Relaxed structures from a DFT study of the etch step *Hf + *OH + HF(g) → *Hf-F + H2O(g) (HF turning OH into H2O) on amorphous HfO2 with 6.7 OH per nm²

They can include metastable forms and reference structures, such as a clean host or a free molecule. Learned potentials proposed many of the starting structures, and made any amorphous part.

A slab (FH15Hf28O63), relaxed in r2SCAN+rVV10 with the first 49 atoms held:
107
Lattice="11.0452 0 0 -0.3012 10.8186 0 0 0 27.5" pbc="T T F"
H 3.936 6.808 6
O 4.147 7.473 6.655
H 0.503 1.544 7.021
H 2.618 3.776 7.005
O 1.034 0.885 7.479
O 1.971 3.436 7.627
H 6.892 8.544 7.691
O 1.544 9.102 7.869
O 9.528 8.735 8.066
Hf 3.057 7.979 8.209
H 4.377 10.627 8.22
O 2.018 6.307 8.3
O 4.565 9.685 8.312
O 6.901 8.257 8.61
Hf -0.088 9.996 8.559
O 10.165 4.413 8.75
Hf 2.333 1.742 8.914
O 4.261 1.958 8.916
Hf 1.026 4.792 8.981
H 6.879 6.044 8.958
O 9.872 0.572 9.287
O 6.962 5.309 9.578
O 7.571 2.533 9.751
Hf 8.725 8.243 9.782
O 1.72 0.124 9.932
Hf 5.617 9.168 10.042
O 1.548 3.061 10.13
Hf 8.717 4.309 10.109
O 3.958 7.954 10.117
Hf 5.618 2.347 10.356
O 9.403 6.454 10.389
O 10.53 9.066 10.431
O 5.564 0.263 10.567
Hf 8.797 1.012 10.78
O 7.66 9.826 10.836
O 0.983 5.385 10.872
O 5.046 4.194 10.951
O 6.887 7.56 10.973
O 9.74 2.813 11.215
Hf 6.206 5.764 11.69
O 1.466 8.172 11.661
Hf 0.733 10.249 11.7
Hf -0.152 6.857 11.828
Hf 0.517 3.438 11.92
O 7.726 4.499 11.956
O 4.279 2.079 12.061
O 6.846 1.814 12.203
Hf 3.387 7.977 12.179
O 5.192 9.052 12.168
O 9.953 0.172 12.263
O 0.975 1.48 12.343
O 4.174 6.116 12.331
O 2.794 10.185 12.544
Hf 5.154 0.301 12.638
O 10.296 5.038 12.591
Hf 4.024 3.998 12.777
O 9.4 8.102 12.824
Hf 7.38 8.684 12.759
O 2.081 3.88 13.154
O 6.763 6.86 13.456
O 6.7 10.449 13.503
Hf 7.489 3.118 13.596
O 5.79 4.261 13.583
O 0.446 9.913 13.731
O 0.417 6.866 13.903
Hf 10.779 1.063 13.992
O -0.07 3.161 14.236
O 3.028 8.128 14.241
O 8.856 1.728 14.292
O 4.429 0.161 14.525
Hf 10.274 5.156 14.576
O 8.306 4.723 14.792
H 5.763 4.931 14.82
Hf 10.175 8.601 14.773
Hf 2.25 10.107 14.762
O 7.872 8.708 14.918
O 6.544 1.883 15.042
O 3.203 5.212 14.978
O 1.561 1.236 15.067
Hf 7.875 0.135 15.17
O 3.902 2.883 15.214
Hf 1.875 3.335 15.156
Hf 7.498 6.624 15.348
Hf 1.967 6.818 15.376
O 9.594 10.502 15.38
O 9.516 6.828 15.612
O 5.858 5.38 15.748
O 0.781 5.069 15.833
O 0.993 8.633 15.852
Hf 4.919 1.365 16.077
O 3.1 10.742 16.69
O 6.193 10.8 16.727
Hf 4.222 4.727 16.762
O 3.121 6.6 17.127
H 5.843 9.947 17.103
O 2.407 3.64 17.233
O 6.988 7.144 17.317
H 6.112 7.896 17.44
O 5.088 2.873 17.531
H 3.664 7.337 17.466
H 2.57 10.697 17.49
H 1.716 4.179 17.637
F 5.15 8.57 17.556
H 6.572 6.387 17.794
H 5.549 3.03 18.358
O 5.161 5.374 18.447
H 4.817 6.063 19.019

A slab (FH15Hf28O63), relaxed in r2SCAN+rVV10 with the first 49 atoms held:
107
Lattice="11.0452 0 0 -0.3012 10.8186 0 0 0 27.5" pbc="T T F"
H 3.936 6.808 6
O 4.147 7.473 6.655
H 0.503 1.544 7.021
H 2.618 3.776 7.005
O 1.034 0.885 7.479
O 1.971 3.436 7.627
H 6.892 8.544 7.691
O 1.544 9.102 7.869
O 9.528 8.735 8.066
Hf 3.057 7.979 8.209
H 4.377 10.627 8.22
O 2.018 6.307 8.3
O 4.565 9.685 8.312
O 6.901 8.257 8.61
Hf -0.088 9.996 8.559
O 10.165 4.413 8.75
Hf 2.333 1.742 8.914
O 4.261 1.958 8.916
Hf 1.026 4.792 8.981
H 6.879 6.044 8.958
O 9.872 0.572 9.287
O 6.962 5.309 9.578
O 7.571 2.533 9.751
Hf 8.725 8.243 9.782
O 1.72 0.124 9.932
Hf 5.617 9.168 10.042
O 1.548 3.061 10.13
Hf 8.717 4.309 10.109
O 3.958 7.954 10.117
Hf 5.618 2.347 10.356
O 9.403 6.454 10.389
O 10.53 9.066 10.431
O 5.564 0.263 10.567
Hf 8.797 1.012 10.78
O 7.66 9.826 10.836
O 0.983 5.385 10.872
O 5.046 4.194 10.951
O 6.887 7.56 10.973
O 9.74 2.813 11.215
Hf 6.206 5.764 11.69
O 1.466 8.172 11.661
Hf 0.733 10.249 11.7
Hf -0.152 6.857 11.828
Hf 0.517 3.438 11.92
O 7.726 4.499 11.956
O 4.279 2.079 12.061
O 6.846 1.814 12.203
Hf 3.387 7.977 12.179
O 5.192 9.052 12.168
O 9.945 0.172 12.269
O 0.973 1.475 12.337
O 4.168 6.115 12.323
Hf 5.172 0.308 12.648
O 10.293 5.037 12.588
O 2.79 10.182 12.555
Hf 4.02 4.007 12.758
O 9.4 8.096 12.817
Hf 7.379 8.683 12.76
O 2.085 3.865 13.16
O 6.748 6.866 13.464
O 6.703 10.446 13.503
Hf 7.471 3.121 13.6
O 5.773 4.263 13.583
O 0.442 9.902 13.728
O 0.405 6.858 13.908
Hf 10.779 1.061 13.99
O -0.075 3.152 14.22
O 3.019 8.109 14.242
O 8.853 1.738 14.306
O 4.442 0.115 14.541
Hf 10.246 5.145 14.572
O 8.285 4.71 14.805
H 5.746 4.929 14.85
Hf 10.161 8.596 14.769
Hf 2.247 10.086 14.757
O 7.893 8.722 14.908
O 6.492 1.864 14.97
O 3.197 5.201 14.996
O 1.564 1.224 15.065
Hf 7.899 0.144 15.167
Hf 1.862 3.323 15.162
O 3.894 2.872 15.302
Hf 7.471 6.635 15.37
Hf 1.935 6.8 15.37
O 9.609 10.508 15.381
O 9.497 6.823 15.611
O 0.755 5.04 15.82
O 5.841 5.361 15.777
O 0.988 8.617 15.854
Hf 4.93 1.329 16.083
O 3.103 10.706 16.704
O 6.616 0.143 16.793
Hf 4.196 4.674 16.776
O 2.371 3.591 17.246
O 2.989 6.467 17.151
O 6.912 7.225 17.252
H 6.485 10.276 17.509
H 2.509 10.764 17.458
O 5.096 2.841 17.575
H 1.699 4.149 17.654
H 6.232 6.684 17.713
H 7.031 8.299 17.893
H 3.198 6.934 17.964
H 5.732 2.861 18.292
O 4.999 5.549 18.436
F 7.081 9.241 18.427
H 5.503 5.116 19.126

A slab (FH15Hf28O63), relaxed in r2SCAN+rVV10 with the first 49 atoms held:
107
Lattice="11.0452 0 0 -0.3012 10.8186 0 0 0 27.5" pbc="T T F"
H 3.936 6.808 6
O 4.147 7.473 6.655
H 0.503 1.544 7.021
H 2.618 3.776 7.005
O 1.034 0.885 7.479
O 1.971 3.436 7.627
H 6.892 8.544 7.691
O 1.544 9.102 7.869
O 9.528 8.735 8.066
Hf 3.057 7.979 8.209
H 4.377 10.627 8.22
O 2.018 6.307 8.3
O 4.565 9.685 8.312
O 6.901 8.257 8.61
Hf -0.088 9.996 8.559
O 10.165 4.413 8.75
Hf 2.333 1.742 8.914
O 4.261 1.958 8.916
Hf 1.026 4.792 8.981
H 6.879 6.044 8.958
O 9.872 0.572 9.287
O 6.962 5.309 9.578
O 7.571 2.533 9.751
Hf 8.725 8.243 9.782
O 1.72 0.124 9.932
Hf 5.617 9.168 10.042
O 1.548 3.061 10.13
Hf 8.717 4.309 10.109
O 3.958 7.954 10.117
Hf 5.618 2.347 10.356
O 9.403 6.454 10.389
O 10.53 9.066 10.431
O 5.564 0.263 10.567
Hf 8.797 1.012 10.78
O 7.66 9.826 10.836
O 0.983 5.385 10.872
O 5.046 4.194 10.951
O 6.887 7.56 10.973
O 9.74 2.813 11.215
Hf 6.206 5.764 11.69
O 1.466 8.172 11.661
Hf 0.733 10.249 11.7
Hf -0.152 6.857 11.828
Hf 0.517 3.438 11.92
O 7.726 4.499 11.956
O 4.279 2.079 12.061
O 6.846 1.814 12.203
Hf 3.387 7.977 12.179
O 5.192 9.052 12.168
O 9.95 0.159 12.267
O 0.974 1.473 12.336
O 4.175 6.111 12.329
O 2.797 10.169 12.547
Hf 5.155 0.302 12.633
O 10.3 5.035 12.598
Hf 7.388 8.703 12.74
Hf 4.028 4.009 12.769
O 9.41 8.086 12.781
O 2.093 3.844 13.157
O 6.736 6.889 13.473
O 6.683 10.459 13.491
Hf 7.476 3.126 13.617
O 5.769 4.246 13.63
O 0.452 9.9 13.728
O 0.389 6.87 13.92
Hf 10.788 1.059 13.99
O -0.073 3.152 14.235
O 3.026 8.099 14.241
O 8.86 1.727 14.259
O 4.414 0.174 14.522
Hf 10.221 5.156 14.583
Hf 10.162 8.59 14.746
O 8.275 4.702 14.804
O 7.966 8.775 14.808
Hf 2.25 10.075 14.759
H 5.809 4.876 14.957
O 3.204 5.163 14.991
Hf 7.923 0.127 15.138
O 1.579 1.219 15.064
O 6.563 1.863 15.101
Hf 1.855 3.312 15.158
O 3.908 2.853 15.344
Hf 7.408 6.714 15.379
Hf 1.944 6.793 15.381
O 9.64 10.521 15.395
O 9.448 6.841 15.621
O 0.752 5.053 15.815
O 5.88 5.317 15.882
O 1.005 8.604 15.859
Hf 4.947 1.285 16.104
O 3.14 10.625 16.696
O 6.255 10.682 16.696
Hf 4.168 4.61 16.765
O 6.622 7.779 16.874
H 6.186 9.739 16.96
O 3.028 6.433 17.148
O 2.325 3.589 17.249
H 5.976 7.525 17.545
H 2.624 10.531 17.501
O 5.029 2.752 17.629
H 1.66 4.171 17.634
H 3.317 7.039 17.855
H 5.16 2.719 18.578
O 4.914 5.294 18.612
H 5.758 4.964 18.929
H 4.76 6.565 18.932
F 4.564 7.591 18.984

A slab (FH13Hf28O62), relaxed in r2SCAN+rVV10 with the first 49 atoms held:
104
Lattice="11.0452 0 0 -0.3012 10.8186 0 0 0 27.5" pbc="T T F"
H 3.94 6.81 6
O 4.15 7.47 6.65
H 0.5 1.54 7.02
H 2.62 3.78 7.01
O 1.03 0.89 7.48
O 1.97 3.44 7.63
H 6.89 8.54 7.69
O 1.54 9.1 7.87
O 9.53 8.74 8.07
Hf 3.06 7.98 8.21
H 4.38 10.63 8.22
O 2.02 6.31 8.3
O 4.56 9.68 8.31
O 6.9 8.26 8.61
Hf -0.09 10 8.56
O 10.17 4.41 8.75
Hf 2.33 1.74 8.91
O 4.26 1.96 8.92
Hf 1.03 4.79 8.98
H 6.88 6.04 8.96
O 9.87 0.57 9.29
O 6.96 5.31 9.58
O 7.57 2.53 9.75
Hf 8.72 8.24 9.78
O 1.72 0.12 9.93
Hf 5.62 9.17 10.04
O 1.55 3.06 10.13
Hf 8.72 4.31 10.11
O 3.96 7.95 10.12
Hf 5.62 2.35 10.36
O 9.4 6.45 10.39
O 10.53 9.07 10.43
O 5.56 0.26 10.57
Hf 8.8 1.01 10.78
O 7.66 9.83 10.84
O 0.98 5.39 10.87
O 5.05 4.19 10.95
O 6.89 7.56 10.97
O 9.74 2.81 11.22
Hf 6.21 5.76 11.69
O 1.47 8.17 11.66
Hf 0.73 10.25 11.7
Hf -0.15 6.86 11.83
Hf 0.52 3.44 11.92
O 7.73 4.5 11.96
O 4.28 2.08 12.06
O 6.85 1.81 12.2
Hf 3.39 7.98 12.18
O 5.19 9.05 12.17
O 9.96 0.16 12.263
O 0.981 1.477 12.338
O 4.176 6.111 12.328
Hf 5.152 0.3 12.636
O 10.3 5.038 12.595
O 2.798 10.178 12.551
Hf 7.384 8.696 12.745
Hf 4.027 4.006 12.767
O 9.409 8.091 12.791
O 2.09 3.866 13.159
O 6.738 6.883 13.466
O 6.689 10.456 13.489
Hf 7.481 3.121 13.612
O 5.773 4.242 13.613
O 0.454 9.901 13.729
O 0.396 6.869 13.915
Hf 10.789 1.06 13.989
O -0.072 3.152 14.228
O 3.022 8.108 14.243
O 8.86 1.722 14.261
O 4.432 0.153 14.535
Hf 10.226 5.15 14.58
O 8.281 4.697 14.805
Hf 10.16 8.594 14.752
O 7.943 8.761 14.833
Hf 2.252 10.084 14.762
H 5.796 4.885 14.92
O 3.205 5.192 15.005
Hf 7.914 0.126 15.141
O 1.571 1.222 15.07
O 6.563 1.86 15.091
Hf 1.859 3.32 15.159
O 3.899 2.852 15.303
Hf 7.428 6.694 15.377
Hf 1.932 6.8 15.37
O 9.631 10.517 15.392
O 9.467 6.836 15.614
O 0.751 5.047 15.816
O 5.875 5.328 15.841
O 0.999 8.613 15.861
Hf 4.936 1.321 16.098
O 3.117 10.677 16.711
O 6.249 10.698 16.71
Hf 4.189 4.653 16.779
O 6.678 7.657 16.966
H 6.163 9.772 17.008
O 2.352 3.586 17.242
O 2.982 6.449 17.162
H 2.52 10.729 17.462
O 5.059 2.809 17.596
H 1.679 4.156 17.632
H 6.165 7.149 17.607
H 3.134 6.926 17.98
H 5.56 2.947 18.404
F 4.95 5.375 18.451

A slab (FH13Hf28O62), relaxed in r2SCAN+rVV10 with the first 49 atoms held:
104
Lattice="11.0452 0 0 -0.3012 10.8186 0 0 0 27.5" pbc="T T F"
H 3.936 6.808 6
O 4.147 7.473 6.655
H 0.503 1.544 7.021
H 2.618 3.776 7.005
O 1.034 0.885 7.479
O 1.971 3.436 7.627
H 6.892 8.544 7.691
O 1.544 9.102 7.869
O 9.528 8.735 8.066
Hf 3.057 7.979 8.209
H 4.377 10.627 8.22
O 2.018 6.307 8.3
O 4.565 9.685 8.312
O 6.901 8.257 8.61
Hf -0.088 9.996 8.559
O 10.165 4.413 8.75
Hf 2.333 1.742 8.914
O 4.261 1.958 8.916
Hf 1.026 4.792 8.981
H 6.879 6.044 8.958
O 9.872 0.572 9.287
O 6.962 5.309 9.578
O 7.571 2.533 9.751
Hf 8.725 8.243 9.782
O 1.72 0.124 9.932
Hf 5.617 9.168 10.042
O 1.548 3.061 10.13
Hf 8.717 4.309 10.109
O 3.958 7.954 10.117
Hf 5.618 2.347 10.356
O 9.403 6.454 10.389
O 10.53 9.066 10.431
O 5.564 0.263 10.567
Hf 8.797 1.012 10.78
O 7.66 9.826 10.836
O 0.983 5.385 10.872
O 5.046 4.194 10.951
O 6.887 7.56 10.973
O 9.74 2.813 11.215
Hf 6.206 5.764 11.69
O 1.466 8.172 11.661
Hf 0.733 10.249 11.7
Hf -0.152 6.857 11.828
Hf 0.517 3.438 11.92
O 7.726 4.499 11.956
O 4.279 2.079 12.061
O 6.846 1.814 12.203
Hf 3.387 7.977 12.179
O 5.192 9.052 12.168
O 9.961 0.17 12.261
O 0.987 1.483 12.342
O 4.178 6.118 12.336
O 2.793 10.185 12.549
Hf 5.155 0.298 12.635
O 10.29 5.04 12.591
Hf 7.387 8.694 12.747
Hf 4.033 3.987 12.791
O 9.408 8.1 12.801
O 2.081 3.927 13.153
O 6.759 6.879 13.467
O 6.703 10.461 13.481
Hf 7.482 3.135 13.597
O 5.792 4.279 13.598
O 0.448 9.909 13.728
O 0.396 6.868 13.914
Hf 10.788 1.066 13.988
O -0.067 3.157 14.213
O 3.013 8.117 14.243
O 8.86 1.736 14.27
O 4.457 0.098 14.536
Hf 10.238 5.152 14.576
O 8.286 4.715 14.811
Hf 10.159 8.605 14.758
Hf 2.249 10.087 14.761
H 5.748 4.949 14.891
O 7.917 8.755 14.858
O 6.549 1.875 15.049
O 3.212 5.235 15.04
Hf 7.903 0.143 15.138
O 1.562 1.23 15.073
O 3.891 2.846 15.113
Hf 1.869 3.332 15.139
Hf 7.453 6.669 15.37
Hf 1.924 6.804 15.369
O 9.615 10.521 15.387
O 9.484 6.839 15.614
O 0.752 5.04 15.82
O 5.845 5.394 15.809
O 0.989 8.632 15.857
Hf 4.897 1.383 16.032
O 3.105 10.735 16.704
O 6.241 10.802 16.73
Hf 4.197 4.751 16.842
F 6.867 7.484 17.061
H 6.102 9.935 17.134
O 2.403 3.568 17.212
O 2.923 6.497 17.196
H 2.786 0.034 17.43
O 5.035 2.853 17.531
H 1.708 4.099 17.617
H 3.009 6.975 18.022
H 5.567 3.002 18.316
O 5.034 5.412 18.503
H 5.567 6.21 18.554
